Relaxed crystal structures

Y2Zr5O13 (P1), relaxed in PBE0:
{"group": "P1", "cell": {"a": 6.407, "b": 6.229, "c": 6.301, "alpha": 99.52, "beta": 100.86, "gamma": 98.86}, "sites": [["Zr", "1a", 0.978, 0.978, 0.978], ["Y", "1a", 0.5979, 0.2781, 0.1534], ["Y", "1a", 0.127, 0.6044, 0.2927], ["Zr", "1a", 0.2834, 0.1407, 0.6134], ["Zr", "1a", 0.4289, 0.6881, 0.8791], ["Zr", "1a", 0.8584, 0.42, 0.7102], ["Zr", "1a", 0.6609, 0.8458, 0.4483], ["O", "1a", 0.7309, 0.7417, 0.7595], ["O", "1a", 0.2956, 0.0647, 0.9264], ["O", "1a", 0.9173, 0.3005, 0.0379], ["O", "1a", 0.1163, 0.9708, 0.2976], ["O", "1a", 0.1779, 0.4324, 0.5999], ["O", "1a", 0.5728, 0.1747, 0.473], ["O", "1a", 0.4385, 0.5884, 0.1986], ["O", "1a", 0.6776, 0.9246, 0.1254], ["O", "1a", 0.0955, 0.667, 0.9314], ["O", "1a", 0.9377, 0.0802, 0.6515], ["O", "1a", 0.8237, 0.5634, 0.4172], ["O", "1a", 0.3846, 0.8234, 0.5838], ["O", "1a", 0.5488, 0.3972, 0.8333]]}

Y2Hf5O13 (P1), relaxed in r2SCAN:
{"group": "P1", "cell": {"a": 6.398, "b": 6.22, "c": 6.286, "alpha": 99.51, "beta": 100.94, "gamma": 98.84}, "sites": [["Hf", "1a", 0.978, 0.978, 0.978], ["Y", "1a", 0.5972, 0.2766, 0.1548], ["Y", "1a", 0.1253, 0.6059, 0.2935], ["Hf", "1a", 0.2828, 0.1407, 0.6144], ["Hf", "1a", 0.4287, 0.6859, 0.8803], ["Hf", "1a", 0.8579, 0.4194, 0.7112], ["Hf", "1a", 0.6589, 0.8451, 0.4505], ["O", "1a", 0.7289, 0.7411, 0.7604], ["O", "1a", 0.293, 0.0688, 0.9287], ["O", "1a", 0.9168, 0.3002, 0.035], ["O", "1a", 0.1194, 0.9745, 0.2972], ["O", "1a", 0.177, 0.4321, 0.6024], ["O", "1a", 0.5723, 0.1738, 0.4758], ["O", "1a", 0.4374, 0.5891, 0.1999], ["O", "1a", 0.6796, 0.9229, 0.1279], ["O", "1a", 0.0953, 0.6692, 0.9305], ["O", "1a", 0.9375, 0.077, 0.6486], ["O", "1a", 0.8225, 0.5641, 0.4189], ["O", "1a", 0.3825, 0.8244, 0.588], ["O", "1a", 0.5486, 0.3967, 0.8334]]}

Y2Zr5O13 (P-1), relaxed in r2SCAN:
{"group": "P-1", "cell": {"a": 8.231, "b": 8.116, "c": 8.153, "alpha": 72.78, "beta": 72.05, "gamma": 73.43}, "sites": [["Zr", "1a", 0, 0, 0], ["Zr", "2i", 0.915, 0.2112, 0.3912], ["Zr", "2i", 0.3912, 0.909, 0.2133], ["Zr", "2i", 0.2084, 0.3967, 0.9078], ["Zr", "1h", 0.5, 0.5, 0.5], ["Zr", "2i", 0.4587, 0.7095, 0.859], ["Y", "2i", 0.8584, 0.4307, 0.7199], ["Y", "2i", 0.7233, 0.8579, 0.4322], ["O", "2i", 0.8846, 0.0627, 0.2416], ["O", "2i", 0.2504, 0.851, 0.0611], ["O", "2i", 0.0791, 0.2379, 0.8587], ["O", "2i", 0.4003, 0.1654, 0.0266], ["O", "2i", 0.0243, 0.4037, 0.1574], ["O", "2i", 0.1655, 0.0206, 0.3964], ["O", "2i", 0.6184, 0.6239, 0.6372], ["O", "2i", 0.3006, 0.6134, 0.7206], ["O", "2i", 0.7145, 0.3046, 0.599], ["O", "2i", 0.6005, 0.7125, 0.3031], ["O", "2i", 0.9556, 0.6686, 0.5082], ["O", "2i", 0.4947, 0.9492, 0.6813], ["O", "2i", 0.6559, 0.5073, 0.9644]]}

Y2Zr5O13 (R3), relaxed in r2SCAN:
{"group": "R3", "cell": {"a": 9.721, "c": 17.749}, "sites": [["Zr", "3a", 0, 0, 0], ["Zr", "9b", 0.7369, 0.7763, 0.1744], ["Zr", "9b", 0.2587, 0.2246, 0.8315], ["Zr", "9b", 0.7824, 0.8072, 0.6773], ["Y", "3a", 0, 0, 0.5029], ["Y", "9b", 0.238, 0.1798, 0.3324], ["O", "9b", 0.1687, 0.1844, 0.9373], ["O", "9b", 0.7977, 0.7989, 0.0555], ["O", "9b", 0.2011, 0.1614, 0.195], ["O", "9b", 0.7985, 0.8213, 0.8003], ["O", "3a", 0, 0, 0.6389], ["O", "3a", 0, 0, 0.3745], ["O", "9b", 0.7482, 0.8225, 0.5522], ["O", "9b", 0.2485, 0.1815, 0.4639], ["O", "9b", 0.2384, 0.2114, 0.7086], ["O", "9b", 0.7409, 0.7977, 0.2941]]}
